Relaxed surfaces of Pb3O4 (P42/mbc)

Miller indices refer to the conventional cell with roughly a = 8.9 Å, c = 6.6 Å. A slab's termination, or an adsorbate's site, needn't be the most stable one. Unless it was free, the lattice is the bulk crystal's, which may come from another functional.

A (001) slab (32 O and 24 Pb atoms), relaxed in r2SCAN:
56
Lattice="8.9011 0 0 0 8.9011 0 0 0 27.6824" pbc="T T F"
O 3.213 1.543 7.084
O 5.688 7.358 7.084
Pb 4.451 0 7.385
Pb 1.615 1.588 8.706
Pb 7.286 7.313 8.706
O 5.665 0.895 8.947
O 3.236 8.006 8.947
O 1.53 3.833 9.037
O 7.371 5.068 9.037
Pb 5.843 3.268 9.21
Pb 3.058 5.633 9.21
Pb 0 4.451 10.419
O 2.956 1.54 10.507
O 5.945 7.362 10.507
Pb 4.451 0 10.586
O 7.438 2.807 10.568
O 1.463 6.094 10.568
O 5.315 1.183 12.228
Pb 3.113 2.996 12.187
O 0.834 3.272 12.151
O 8.067 5.629 12.151
Pb 5.788 5.905 12.187
O 3.586 7.718 12.228
Pb 7.627 1.388 12.253
Pb 1.275 7.513 12.253
O 2.906 1.513 13.818
Pb 0 4.451 13.794
O 5.996 7.388 13.818
Pb 4.451 0 13.888
O 7.388 2.906 13.865
O 1.513 5.996 13.865
Pb 1.388 1.275 15.43
Pb 7.513 7.627 15.43
O 5.629 0.834 15.531
Pb 5.905 3.113 15.495
O 1.183 3.586 15.454
O 7.718 5.315 15.454
Pb 2.996 5.788 15.495
O 3.272 8.067 15.531
O 2.807 1.463 17.114
Pb 0 4.451 17.096
O 6.094 7.438 17.114
O 7.362 2.956 17.175
O 1.54 5.945 17.175
Pb 4.451 0 17.264
Pb 3.268 3.058 18.472
Pb 5.633 5.843 18.472
O 5.068 1.53 18.646
O 3.833 7.371 18.646
O 0.895 3.236 18.736
O 8.006 5.665 18.736
Pb 7.313 1.615 18.976
Pb 1.588 7.286 18.976
Pb 0 4.451 20.297
O 7.358 3.213 20.598
O 1.543 5.688 20.598

A (111) slab (48 O and 36 Pb atoms), relaxed in r2SCAN:
84
Lattice="11.0997 0 0 3.9616 10.3686 0 0 0 28.9571" pbc="T T F"
O 9.142 10.332 7.294
Pb 5.639 4.534 7.638
Pb 8.73 8.246 7.887
O 3.701 3.759 8.276
O 6.827 2.849 8.647
O 12.665 7.311 8.7
O 4.706 6.244 8.829
Pb 5.99 0.862 8.924
Pb 2.324 2.035 8.912
O 12.133 4.075 8.92
Pb 2.634 5.566 8.89
Pb 8.983 2.162 9.274
O 7.097 8.508 9.427
O 9.836 8.94 9.694
Pb 4.878 8.294 9.822
O 4.324 1.113 10.203
O 7.556 0.866 10.389
Pb 11.761 7.907 10.635
O 1.678 2.415 11.016
Pb 11.663 4.262 11.022
O 2.333 5.597 11.044
O 10.492 6.057 11.024
O 9.616 3.259 11.091
Pb 8.116 9.463 11.079
Pb 8.304 5.646 11.292
O 4.987 7.174 11.754
O 6.167 9.822 11.997
Pb 6.324 1.85 12.144
Pb 4.203 5.156 12.32
O 8.114 7.686 12.394
O 9.356 10.276 12.646
Pb 2.001 1.539 13.007
O 11.597 3.931 13.191
Pb 9.69 2.874 13.292
O 8.45 4.631 13.291
Pb 6.132 8.067 13.329
O 10.934 1.128 13.396
O 8.093 1.365 13.473
Pb 13.709 9.619 13.613
O 2.981 5.801 14.073
O 5.848 6.1 14.308
Pb 9.503 8.905 14.409
Pb 11.911 5.837 14.548
O 4.467 8.642 14.649
O 7.334 8.941 14.884
Pb 7.705 5.123 15.344
O 9.359 3.009 15.484
O 6.519 3.246 15.561
Pb 4.182 6.675 15.628
Pb 7.762 1.499 15.665
O 12.964 10.111 15.666
O 5.855 0.443 15.766
Pb 4.351 2.834 15.95
O 12.058 4.466 16.311
O 13.3 7.056 16.563
Pb 6.111 9.586 16.637
Pb 11.129 2.523 16.813
O 4.147 4.92 16.96
O 5.327 7.568 17.203
Pb 13.11 9.096 17.665
Pb 5.79 0.112 17.935
O 7.836 1.114 17.866
O 4.675 1.959 17.941
Pb 2.199 5.279 17.878
O 10.922 8.685 17.933
O 7.981 9.145 17.913
Pb 9.653 6.836 18.322
O 9.897 3.508 18.568
O 2.029 3.26 18.754
Pb 5.437 6.448 19.135
O 11.578 5.802 19.263
O 3.218 6.234 19.53
Pb 8.47 2.211 19.683
O 5.32 0.298 20.037
Pb 4.029 2.338 20.045
Pb 11.462 3.511 20.033
O 5.609 8.498 20.128
Pb 7.68 9.176 20.067
O 10.626 1.525 20.31
O 8.749 7.431 20.257
O 2.651 0.614 20.681
Pb 12.684 6.496 21.07
Pb 4.675 10.208 21.319
O 12.272 4.41 21.663

A (112) slab (64 O and 48 Pb atoms), relaxed in r2SCAN:
112
Lattice="12.5881 0 0 0 14.2279 0 0 0 26.387" pbc="T T F"
Pb 0.371 5.291 7.043
Pb 12.217 12.405 7.043
O 2.383 1.159 7.863
O 10.205 8.273 7.863
O 10.957 4.9 8.037
O 1.631 12.014 8.037
O 2.203 4.594 8.184
O 10.385 11.708 8.184
Pb 9.219 3.344 8.271
O 0.901 7.018 8.331
Pb 3.369 10.458 8.271
O 11.687 14.132 8.331
Pb 3.725 2.821 8.561
O 4.924 6.735 8.556
Pb 8.863 9.935 8.561
O 7.664 13.849 8.556
Pb 2.917 6.538 8.856
Pb 9.836 6.561 8.923
Pb 2.752 13.675 8.923
Pb 9.671 13.652 8.856
O 9.899 1.669 9.562
O 2.689 8.783 9.562
Pb 12.548 1.598 9.674
Pb 0.04 8.712 9.674
O 8.974 4.829 9.898
O 3.614 11.943 9.898
O 4.429 0.548 9.97
O 8.159 7.662 9.97
Pb 6.148 6.473 10.431
Pb 6.44 13.587 10.431
O 1.537 0.062 10.574
O 11.051 7.176 10.574
O 2.963 2.94 10.671
O 9.625 10.054 10.671
O 3.091 6.185 10.961
O 9.497 13.299 10.961
O 7.339 1.066 11.614
O 5.249 8.18 11.614
Pb 3.149 1.083 11.727
Pb 9.485 1.139 11.68
O 11.619 1.326 11.742
Pb 10.485 4.703 11.714
Pb 9.439 8.197 11.727
Pb 3.103 8.253 11.68
O 0.969 8.44 11.742
Pb 2.104 11.817 11.714
Pb 1.773 4.441 11.831
Pb 10.815 11.555 11.831
Pb 6.478 2.898 12.629
O 9.095 3.121 12.584
Pb 6.11 10.012 12.629
O 3.493 10.235 12.584
O 9.381 6.301 12.761
O 3.207 13.415 12.761
O 1.709 2.066 13.127
O 10.879 9.18 13.127
O 4.585 1.637 13.26
O 8.003 8.751 13.26
O 3.087 4.517 13.626
O 9.501 11.63 13.626
O 9.787 0.582 13.803
Pb 12.404 0.805 13.758
O 2.801 7.696 13.803
Pb 0.184 7.919 13.758
O 7.263 2.377 14.645
Pb 8.067 6.376 14.556
O 5.325 9.491 14.645
Pb 4.521 13.49 14.556
Pb 3.145 2.621 14.66
Pb 9.397 2.564 14.707
Pb 4.191 6.114 14.673
Pb 3.191 9.678 14.707
Pb 9.443 9.735 14.66
Pb 8.398 13.228 14.673
O 11.543 2.637 14.773
O 1.045 9.751 14.773
O 9.385 4.632 15.426
O 3.203 11.746 15.426
O 3.331 0.763 15.716
O 9.257 7.877 15.716
O 4.757 3.641 15.813
O 7.832 10.755 15.813
Pb 12.442 4.345 15.956
Pb 0.146 11.458 15.956
O 1.865 3.156 16.417
O 10.723 10.269 16.417
O 2.68 5.988 16.489
O 9.908 13.102 16.489
Pb 6.335 2.105 16.713
Pb 6.254 9.219 16.713
O 8.983 2.034 16.825
O 3.605 9.148 16.825
Pb 3.542 4.257 17.464
Pb 9.212 4.279 17.531
Pb 3.377 11.393 17.531
Pb 9.046 11.371 17.464
Pb 2.569 0.882 17.826
O 11.218 4.082 17.831
Pb 10.019 7.996 17.826
O 1.37 11.196 17.831
Pb 9.663 0.359 18.116
O 7.195 3.799 18.056
Pb 2.925 7.473 18.116
O 5.393 10.913 18.056
O 8.498 6.223 18.203
O 4.091 13.337 18.203
O 4.663 5.917 18.35
O 7.925 13.031 18.35
O 3.911 2.544 18.524
O 8.677 9.658 18.524
Pb 6.665 5.526 19.344
Pb 5.923 12.64 19.344

A (212) slab (80 O and 60 Pb atoms), relaxed in r2SCAN:
140
Lattice="11.0997 0 0 3.9616 18.5795 0 0 0 28.0446" pbc="T T F"
Pb 5.744 6.008 6.819
O 12.881 8.938 7.149
O 5.264 1.5 7.577
O 3.78 5.379 7.615
Pb 2.784 7.291 7.812
O 4.889 7.879 7.751
O 7.355 10.07 7.976
Pb 5.146 10.155 8.026
O 6.921 4.618 8.195
O 12.221 5.911 8.213
O 10.273 11.769 8.477
Pb 8.784 18.205 8.648
Pb 2.366 3.926 8.698
Pb 6.069 2.767 8.943
Pb 12.029 9.955 8.928
Pb 9.057 4.131 9
Pb 10.513 13.978 8.987
Pb 8.258 11.539 9.091
O 12.551 17.254 9.584
O 10.576 8.415 9.732
O 6.24 12.27 9.732
O 2.363 7.962 9.873
O 4.723 16.449 9.954
O 3.184 0.249 10.071
O 4.392 3.323 10.109
Pb 8.353 8.078 10.052
O 5.927 0.725 10.242
Pb 11.705 6.628 10.176
O 4.923 9.707 10.241
Pb 13.803 15.774 10.247
O 8.909 13.275 10.335
Pb 0.963 0.097 10.405
O 7.607 3.15 10.389
O 9.659 5.691 10.454
O 1.783 4.877 10.648
O 3.78 13.962 10.621
O 12.077 14.272 10.625
Pb 5.943 14.423 10.581
O 8.15 10.293 10.873
Pb 4.205 7.86 11.269
Pb 11.828 18.469 11.325
Pb 4.197 1.595 11.449
Pb 13.641 12.266 11.421
Pb 6.115 10.905 11.524
Pb 6.338 4.549 11.807
O 2.248 2.211 12.228
O 10.552 16.824 12.197
O 8.424 7.512 12.27
Pb 9.421 12.151 12.275
O 13.42 16.369 12.304
O 11.604 6.861 12.359
Pb 8.383 16.506 12.642
O 4.97 18.176 12.593
Pb 9.691 5.848 12.696
O 4.453 11.807 12.683
Pb 11.688 15.07 12.696
O 5.423 2.785 12.778
Pb 1.997 4.453 12.785
O 2.968 8.942 12.783
O 7.26 12.243 12.79
O 5.847 9.272 12.982
O 4.161 0.21 13.144
O 10.905 4.146 13.156
Pb 11.887 9.044 13.212
O 12.817 13.314 13.201
O 9.694 14.262 13.15
O 8.077 4.442 13.253
Pb 4.234 16.361 13.631
Pb 2.174 0.835 13.923
Pb 9.683 2.431 13.902
Pb 7.77 8.539 14.143
Pb 4.179 10.134 14.122
Pb 6.081 13.188 14.414
Pb 5.565 1.926 14.832
O 9.375 6.528 14.792
O 8.597 16.235 14.844
O 6.547 6.823 14.889
O 13.291 10.759 14.9
O 11.72 15.287 14.894
O 0.506 1.698 15.062
O 3.385 2.027 15.261
Pb 7.762 5.121 15.349
Pb 4.355 6.516 15.26
O 12.03 8.184 15.267
Pb 9.726 14.479 15.349
O 14.154 17.306 15.254
Pb 13.031 13.043 15.403
O 5.861 17.742 15.362
O 5.344 11.373 15.452
O 5.849 4.108 15.686
O 7.994 13.18 15.741
O 9.029 3.457 15.775
O 4.105 8.759 15.817
O 10.862 12.724 15.848
Pb 11.993 17.398 15.769
Pb 11.114 6.421 16.238
Pb 0.238 0.064 16.521
Pb 2.155 9.374 16.596
Pb 7.773 17.283 16.624
Pb 9.587 11.08 16.72
Pb 2.148 3.11 16.775
O 9.302 0.677 17.172
O 4.569 6.093 17.397
O 9.337 15.277 17.42
O 6.535 15.587 17.423
Pb 4.371 15.126 17.463
O 7.793 5.278 17.59
Pb 5.389 10.872 17.64
O 9.846 7.82 17.656
O 12.505 16.274 17.709
O 1.429 1.262 17.804
O 11.525 10.245 17.803
Pb 7.611 13.775 17.798
Pb 5.748 4.341 17.869
O 1.96 7.646 17.936
Pb 9.1 2.891 17.993
O 3.168 10.721 17.973
O 5.592 13.1 18.091
O 3.99 3.008 18.172
O 6.877 2.554 18.313
O 4.075 17.279 18.313
O 8.863 12.295 18.46
Pb 8.395 6.839 19.044
Pb 13.156 18.01 18.954
Pb 5.423 1.014 19.116
Pb 11.383 8.203 19.102
Pb 10.901 15.571 19.058
Pb 3.987 7.043 19.347
Pb 12.63 11.343 19.397
O 11.141 17.78 19.567
O 5.232 5.059 19.832
O 10.532 6.352 19.85
Pb 1.206 0.814 20.018
O 10.097 0.899 20.068
Pb 3.569 3.678 20.233
O 1.464 3.091 20.294
O 2.573 5.59 20.429
O 12.188 9.47 20.468
O 4.572 2.031 20.895
Pb 11.708 4.961 21.226

A (211) slab (48 O and 36 Pb atoms), relaxed in r2SCAN:
84
Lattice="11.0997 0 0 3.1764 13.8688 0 0 0 26.8237" pbc="T T F"
Pb 6.109 11.197 7.451
O 6.68 9.111 7.597
O 7.579 3.423 8.881
O 4.211 2.917 8.977
O 4.563 11.324 9.108
O 7.427 11.263 9.284
Pb 6.129 2.055 9.397
Pb 7.691 8.874 9.357
O 8.756 7.055 9.519
Pb 2.707 1.103 9.722
O 7.543 0.463 9.759
O 4.824 0.38 9.933
Pb 4.135 7.569 9.858
Pb 13.612 11.28 9.998
Pb 10.74 7.934 10.201
O 5.434 5.801 10.256
Pb 9.287 12.545 10.303
Pb 9.466 1.482 10.433
Pb 7.541 5.018 10.407
O 2.565 5.756 10.43
Pb 4.037 4.2 10.725
O 6.081 9.006 10.76
O 9.205 9.43 10.838
Pb 5.817 11.186 10.861
O 13.551 13.29 10.864
O 5.966 3.177 11.287
O 2.77 2.576 11.368
O 5.63 13.265 11.506
O 3.795 11.05 11.841
O 3.335 7.957 11.927
O 11.23 7.272 12.336
O 8.532 1.859 12.482
Pb 2.141 6.268 12.495
O 7.186 11.078 12.499
Pb 3.751 13.232 12.604
O 11.403 1.523 12.818
Pb 8.012 9.032 12.787
O 3.731 4.784 12.887
Pb 6.377 1.771 13.042
O 12.032 4.657 13.229
Pb 9.894 5.256 13.269
Pb 11.33 11.88 13.362
Pb 2.16 2.797 13.462
Pb 3.597 9.421 13.555
O 12.558 10.02 13.595
Pb 7.114 12.906 13.782
O 9.76 9.893 13.937
Pb 5.479 5.645 14.037
O 13.188 13.155 14.006
Pb 9.74 1.445 14.219
O 6.305 3.599 14.325
Pb 11.35 8.409 14.328
O 4.959 12.818 14.342
O 2.261 7.405 14.488
O 10.156 6.72 14.897
O 9.696 3.627 14.983
O 7.861 1.413 15.318
O 7.525 11.5 15.537
O 10.721 12.101 15.456
O 11.039 1.387 15.96
Pb 7.674 3.491 15.963
O 4.286 5.247 15.985
O 7.41 5.671 16.063
Pb 9.453 10.477 16.099
O 10.926 8.921 16.394
Pb 5.949 9.659 16.417
Pb 4.025 13.196 16.39
Pb 4.204 2.132 16.52
Pb 2.751 6.743 16.623
O 8.057 8.876 16.568
Pb 10.979 3.398 16.826
O 5.49 0.428 16.89
Pb 9.356 7.109 16.965
O 2.771 0.345 17.065
Pb 10.784 13.574 17.102
O 4.735 7.622 17.305
Pb 7.362 12.622 17.427
O 6.064 3.414 17.54
Pb 5.8 5.803 17.467
O 8.928 3.353 17.716
O 9.28 11.76 17.847
O 5.912 11.254 17.943
O 6.811 5.566 19.227
Pb 7.382 3.48 19.372

A (102) slab (64 O and 48 Pb atoms), relaxed in r2SCAN with the first 42 atoms held:
112
Lattice="8.9011 0 0 0 18.9972 0 0 0 26.8482" pbc="T T F"
O 1.523 0.15 11.339
O 1.523 9.649 11.339
Pb 1.46 4.684 11.419
Pb 7.608 14.339 11.361
O 5.292 14.09 11.454
O 5.645 4.26 11.577
Pb 0 8.221 11.871
Pb 0 17.72 11.871
O 3.256 2.684 12.164
Pb 7.441 2.261 12.322
O 3.609 11.851 12.288
O 7.378 6.794 12.402
Pb 1.293 11.602 12.38
O 7.378 16.293 12.402
O 2.928 5.478 12.892
Pb 5.743 10.168 12.914
O 2.928 14.976 12.892
Pb 2.99 0.513 12.973
O 8.06 9.92 13.007
O 7.706 0.09 13.13
Pb 4.451 4.051 13.424
Pb 4.451 13.549 13.424
O 1.195 17.51 13.718
O 0.841 7.68 13.841
Pb 3.158 7.432 13.934
Pb 5.911 17.087 13.875
O 5.974 2.624 13.956
O 5.974 12.122 13.956
O 1.523 1.307 14.446
O 1.523 10.806 14.446
Pb 7.608 5.998 14.468
Pb 1.46 15.34 14.526
O 5.292 5.749 14.561
O 5.645 14.916 14.684
Pb 0 9.379 14.978
Pb 0 18.877 14.978
O 3.256 13.34 15.271
O 3.609 3.51 15.395
Pb 7.441 12.916 15.429
Pb 1.293 3.261 15.487
O 7.378 7.952 15.509
O 7.378 17.45 15.509
Pb 4.482 1.75 7.105
Pb 6.876 14.092 7.592
O 6.359 0.905 7.743
O 0.938 5.34 7.754
Pb 2.285 13.179 7.781
Pb 3.045 5.843 7.932
O 0.319 14.215 8.058
O 1.713 7.991 8.196
O 5.211 3.528 8.274
O 1.736 17.438 8.344
Pb 7.347 3.086 8.64
O 5.793 12.508 8.589
Pb 8.89 6.755 8.914
Pb 6.343 9.935 8.891
Pb 0.209 16.221 8.933
Pb 1.325 0.532 9.115
O 3.617 1.3 9.152
O 2.825 11.365 9.182
O 4.556 8.628 9.346
O 7.154 15.441 9.34
O 7.308 5.437 9.393
Pb 2.633 9.284 9.549
Pb 5.964 18.692 9.506
O 3.155 14.049 9.569
O 3.03 4.646 9.849
O 8.23 18.163 9.826
O 7.846 8.369 9.903
Pb 4.36 3.001 10.258
Pb 4.481 12.446 10.285
O 6.239 1.763 10.493
O 1.188 6.821 10.734
Pb 5.83 6.417 10.769
O 5.928 10.913 10.828
O 0.91 15.917 10.93
Pb 3.284 15.884 10.866
O 7.991 1.683 15.918
Pb 5.617 1.717 15.982
O 2.974 6.687 16.02
O 7.713 10.779 16.114
Pb 3.071 11.184 16.08
O 2.662 15.837 16.355
Pb 4.42 5.154 16.563
Pb 4.541 14.599 16.59
O 1.055 9.231 16.946
O 5.871 12.954 16.999
O 0.671 18.434 17.022
O 5.746 3.551 17.279
Pb 6.268 8.316 17.299
Pb 2.937 17.905 17.342
O 1.747 2.159 17.508
O 4.346 8.972 17.502
O 1.593 12.163 17.455
O 6.076 6.235 17.666
O 5.284 16.3 17.697
Pb 7.576 17.068 17.734
Pb 8.692 1.379 17.915
Pb 0.011 10.845 17.934
Pb 2.558 7.665 17.957
Pb 1.554 14.514 18.208
O 3.109 5.092 18.259
O 7.165 0.162 18.504
O 3.69 14.072 18.574
O 7.188 9.609 18.652
O 8.582 3.385 18.79
Pb 5.856 11.757 18.917
Pb 6.616 4.422 19.067
O 7.963 12.261 19.094
O 2.542 16.695 19.106
Pb 2.026 3.508 19.256
Pb 4.419 15.85 19.743
